Relaxed structures from a DFT study of SiCl3CH3 adsorbed on Si-terminated Mo5Si3(110)

They can include metastable forms and reference structures, such as a clean host or a free molecule. Learned potentials proposed many of the starting structures, and made any amorphous part.

A slab (CCl3H3Mo30Si25), relaxed in rev-vdW-DF2 with the first 21 atoms held:
62
Lattice="10.0396 0 0 -0.743 10.012 0 0 0 25" pbc="T T F"
Si 9.141 0.834 6
Si 7.344 2.503 6
Si 5.547 4.172 6
Si 3.75 5.84 6
Si 1.953 7.509 6
Si 0.156 9.178 6
Mo 6.842 0.161 7.01
Mo 1.4 1.508 7.01
Mo 3.248 3.498 7.01
Mo 7.846 4.845 7.01
Mo -0.346 6.835 7.01
Mo 4.251 8.183 7.01
Si 4.121 0.834 7.129
Si 0.527 4.172 7.129
Si 6.973 7.509 7.129
Mo 8.93 2.409 8.058
Mo 5.758 2.597 8.058
Mo 5.335 5.746 8.058
Mo 2.164 5.935 8.058
Mo 1.741 9.083 8.058
Mo 8.61 9.272 8.058
Mo 5.002 0.016 9.433
Si 0.777 0.836 9.376
Si 7.465 0.834 9.377
Mo 3.241 1.652 9.433
Mo 1.408 3.353 9.432
Si 3.873 4.169 9.376
Si 7.222 4.172 9.377
Mo -0.354 4.99 9.432
Mo 7.853 6.691 9.433
Si 0.279 7.507 9.377
Si 3.626 7.512 9.376
Mo 6.091 8.327 9.433
Mo 8.947 2.425 10.724
Mo 5.743 2.58 10.725
Mo 5.354 5.767 10.72
Mo 2.149 5.915 10.722
Mo 1.757 9.1 10.727
Mo 8.589 9.251 10.719
Mo 6.841 0.16 11.735
Mo 1.399 1.508 11.734
Mo 3.249 3.499 11.733
Mo 7.848 4.847 11.735
Mo -0.348 6.834 11.735
Mo 4.253 8.183 11.735
Si 4.121 0.832 11.85
Si 0.526 4.173 11.845
Si 6.971 7.51 11.855
Si 5.549 4.18 12.749
Si 0.148 9.175 12.749
Si 9.141 0.828 12.755
Si 7.349 2.505 12.755
Si 3.752 5.842 12.755
Si 1.951 7.503 12.751
H 5.269 2.052 15.047
Cl 1.952 2.715 15.425
Cl 2.371 9.626 15.812
C 5.044 2.149 16.12
Si 3.324 1.562 16.442
H 5.153 3.203 16.412
H 5.763 1.541 16.688
Cl 2.865 1.646 18.44

A slab (CCl3H3Mo30Si25), relaxed in rev-vdW-DF2 with the first 21 atoms held:
62
Lattice="10.0396 0 0 -0.743 10.012 0 0 0 25" pbc="T T F"
Si 9.141 0.834 6
Si 7.344 2.503 6
Si 5.547 4.172 6
Si 3.75 5.84 6
Si 1.953 7.509 6
Si 0.156 9.178 6
Mo 6.842 0.161 7.01
Mo 1.4 1.508 7.01
Mo 3.248 3.498 7.01
Mo 7.846 4.845 7.01
Mo -0.346 6.835 7.01
Mo 4.251 8.183 7.01
Si 4.121 0.834 7.129
Si 0.527 4.172 7.129
Si 6.973 7.509 7.129
Mo 8.93 2.409 8.058
Mo 5.758 2.597 8.058
Mo 5.335 5.746 8.058
Mo 2.164 5.935 8.058
Mo 1.741 9.083 8.058
Mo 8.61 9.272 8.058
Mo 5.002 0.016 9.432
Si 0.778 0.835 9.377
Si 7.466 0.832 9.376
Mo 3.24 1.653 9.432
Mo 1.408 3.354 9.433
Si 3.873 4.17 9.377
Si 7.22 4.175 9.376
Mo -0.354 4.99 9.433
Mo 7.854 6.691 9.432
Si 0.277 7.508 9.377
Si 3.629 7.51 9.376
Mo 6.092 8.327 9.432
Mo 8.948 2.431 10.717
Mo 5.744 2.578 10.724
Mo 5.351 5.762 10.725
Mo 2.145 5.914 10.722
Mo 1.759 9.1 10.723
Mo 8.595 9.256 10.726
Mo 6.843 0.161 11.735
Mo 1.401 1.509 11.737
Mo 3.246 3.496 11.735
Mo 7.847 4.847 11.734
Mo -0.347 6.834 11.736
Mo 4.251 8.182 11.733
Si 4.119 0.836 11.845
Si 6.975 7.51 11.843
Si 0.526 4.173 11.855
Si 9.143 0.844 12.747
Si 7.351 2.505 12.755
Si 5.545 4.167 12.754
Si 3.745 5.838 12.753
Si 1.952 7.506 12.755
Si 0.16 9.179 12.753
H 6.492 6.543 14.793
Cl 4.967 9.535 15.406
C 6.239 6.61 15.863
H 5.224 6.216 16.014
Cl 8.21 9.134 16.055
H 6.952 5.997 16.432
Si 6.334 8.369 16.418
Cl 5.947 8.54 18.424

A slab (CCl3H3Mo30Si25), relaxed in rev-vdW-DF2 with the first 21 atoms held:
62
Lattice="10.0396 0 0 -0.743 10.012 0 0 0 25" pbc="T T F"
Si 9.141 0.834 6
Si 7.344 2.503 6
Si 5.547 4.172 6
Si 3.75 5.84 6
Si 1.953 7.509 6
Si 0.156 9.178 6
Mo 6.842 0.161 7.01
Mo 1.4 1.508 7.01
Mo 3.248 3.498 7.01
Mo 7.846 4.845 7.01
Mo -0.346 6.835 7.01
Mo 4.251 8.183 7.01
Si 4.121 0.834 7.129
Si 0.527 4.172 7.129
Si 6.973 7.509 7.129
Mo 8.93 2.409 8.058
Mo 5.758 2.597 8.058
Mo 5.335 5.746 8.058
Mo 2.164 5.935 8.058
Mo 1.741 9.083 8.058
Mo 8.61 9.272 8.058
Mo 5.002 0.015 9.432
Si 0.777 0.836 9.377
Si 7.465 0.834 9.376
Mo 3.241 1.652 9.432
Mo 1.408 3.354 9.432
Si 3.873 4.169 9.376
Si 7.222 4.172 9.377
Mo -0.354 4.989 9.432
Mo 7.853 6.691 9.433
Si 0.279 7.506 9.377
Si 3.627 7.511 9.377
Mo 6.091 8.327 9.433
Mo 8.948 2.424 10.724
Mo 5.744 2.58 10.725
Mo 5.355 5.767 10.722
Mo 2.149 5.915 10.722
Mo 1.756 9.099 10.726
Mo 8.589 9.251 10.717
Mo 6.841 0.158 11.734
Mo 1.4 1.507 11.736
Mo 3.249 3.498 11.733
Mo 7.848 4.848 11.735
Mo -0.347 6.834 11.737
Mo 4.253 8.183 11.736
Si 4.121 0.832 11.843
Si 0.526 4.173 11.846
Si 6.972 7.51 11.855
Si 0.146 9.175 12.748
Si 9.14 0.827 12.755
Si 7.35 2.505 12.753
Si 5.549 4.176 12.753
Si 3.753 5.841 12.755
Si 1.952 7.504 12.752
H 5.113 1.374 14.791
Cl 1.992 2.626 15.393
C 5.017 1.623 15.859
H 5.315 2.671 16.009
Cl 1.94 9.442 16.036
H 5.691 0.972 16.435
Si 3.273 1.367 16.406
Cl 3.059 1.731 18.413

A slab (CCl3H3Mo30Si25), relaxed in rev-vdW-DF2 with the first 21 atoms held:
62
Lattice="10.0396 0 0 -0.743 10.012 0 0 0 25" pbc="T T F"
Si 9.141 0.834 6
Si 7.344 2.503 6
Si 5.547 4.172 6
Si 3.75 5.84 6
Si 1.953 7.509 6
Si 0.156 9.178 6
Mo 6.842 0.161 7.01
Mo 1.4 1.508 7.01
Mo 3.248 3.498 7.01
Mo 7.846 4.845 7.01
Mo -0.346 6.835 7.01
Mo 4.251 8.183 7.01
Si 4.121 0.834 7.129
Si 0.527 4.172 7.129
Si 6.973 7.509 7.129
Mo 8.93 2.409 8.058
Mo 5.758 2.597 8.058
Mo 5.335 5.746 8.058
Mo 2.164 5.935 8.058
Mo 1.741 9.083 8.058
Mo 8.61 9.272 8.058
Mo 5.003 0.017 9.432
Si 0.776 0.834 9.377
Si 7.467 0.832 9.377
Mo 3.241 1.652 9.431
Mo 1.407 3.353 9.432
Si 3.873 4.17 9.375
Si 7.222 4.173 9.378
Mo -0.354 4.99 9.433
Mo 7.853 6.691 9.433
Si 0.278 7.508 9.378
Si 3.626 7.512 9.377
Mo 6.092 8.327 9.433
Mo 8.947 2.426 10.723
Mo 5.742 2.578 10.725
Mo 5.351 5.766 10.721
Mo 2.147 5.916 10.722
Mo 1.758 9.102 10.726
Mo 8.592 9.253 10.724
Mo 6.84 0.158 11.736
Mo 1.403 1.511 11.733
Mo 3.245 3.495 11.731
Mo 7.846 4.846 11.739
Mo -0.35 6.832 11.737
Mo 4.254 8.184 11.735
Si 0.526 4.172 11.849
Si 4.121 0.834 11.851
Si 6.971 7.509 11.853
Si 5.545 4.174 12.745
Si 9.142 0.834 12.755
Si 7.346 2.502 12.755
Si 3.748 5.839 12.756
Si 1.951 7.505 12.752
Si 0.155 9.178 12.753
H 2.087 2.813 14.771
Cl 2.886 9.902 15.551
C 1.982 2.643 15.855
H 1.062 2.067 16.033
Cl 5.186 2.764 16.143
H 1.903 3.615 16.362
Si 3.447 1.714 16.489
Cl 3.295 1.381 18.507

A slab (CCl3H3Mo30Si25), relaxed in rev-vdW-DF2 with the first 21 atoms held:
62
Lattice="10.0396 0 0 -0.743 10.012 0 0 0 25" pbc="T T F"
Si 9.141 0.834 6
Si 7.344 2.503 6
Si 5.547 4.172 6
Si 3.75 5.84 6
Si 1.953 7.509 6
Si 0.156 9.178 6
Mo 6.842 0.161 7.01
Mo 1.4 1.508 7.01
Mo 3.248 3.498 7.01
Mo 7.846 4.845 7.01
Mo -0.346 6.835 7.01
Mo 4.251 8.183 7.01
Si 4.121 0.834 7.129
Si 0.527 4.172 7.129
Si 6.973 7.509 7.129
Mo 8.93 2.409 8.058
Mo 5.758 2.597 8.058
Mo 5.335 5.746 8.058
Mo 2.164 5.935 8.058
Mo 1.741 9.083 8.058
Mo 8.61 9.272 8.058
Mo 5.002 0.016 9.433
Si 0.775 0.837 9.376
Si 7.467 0.832 9.377
Mo 3.24 1.652 9.433
Mo 1.408 3.353 9.433
Si 3.871 4.171 9.376
Si 7.223 4.173 9.377
Mo -0.353 4.989 9.433
Mo 7.853 6.691 9.432
Si 0.279 7.506 9.376
Si 3.628 7.51 9.377
Mo 6.091 8.327 9.432
Mo 8.945 2.426 10.727
Mo 5.738 2.576 10.717
Mo 5.353 5.762 10.725
Mo 2.149 5.917 10.724
Mo 1.759 9.105 10.721
Mo 8.594 9.253 10.721
Mo 6.839 0.158 11.735
Mo 1.401 1.508 11.735
Mo 3.246 3.497 11.735
Mo 7.845 4.845 11.737
Mo -0.346 6.837 11.732
Mo 4.253 8.184 11.735
Si 0.527 4.169 11.849
Si 6.971 7.511 11.845
Si 4.12 0.835 11.854
Si 7.334 2.5 12.749
Si 1.955 7.517 12.748
Si 9.138 0.828 12.751
Si 5.545 4.163 12.754
Si 3.754 5.842 12.755
Si 0.156 9.179 12.756
H 1.553 5.345 14.979
Cl 8.272 5.974 15.411
Cl 9.5 2.902 15.838
C 1.345 5.479 16.052
H 1.434 6.545 16.301
Si -0.355 4.867 16.423
H 2.087 4.908 16.63
Cl 9.265 4.986 18.428
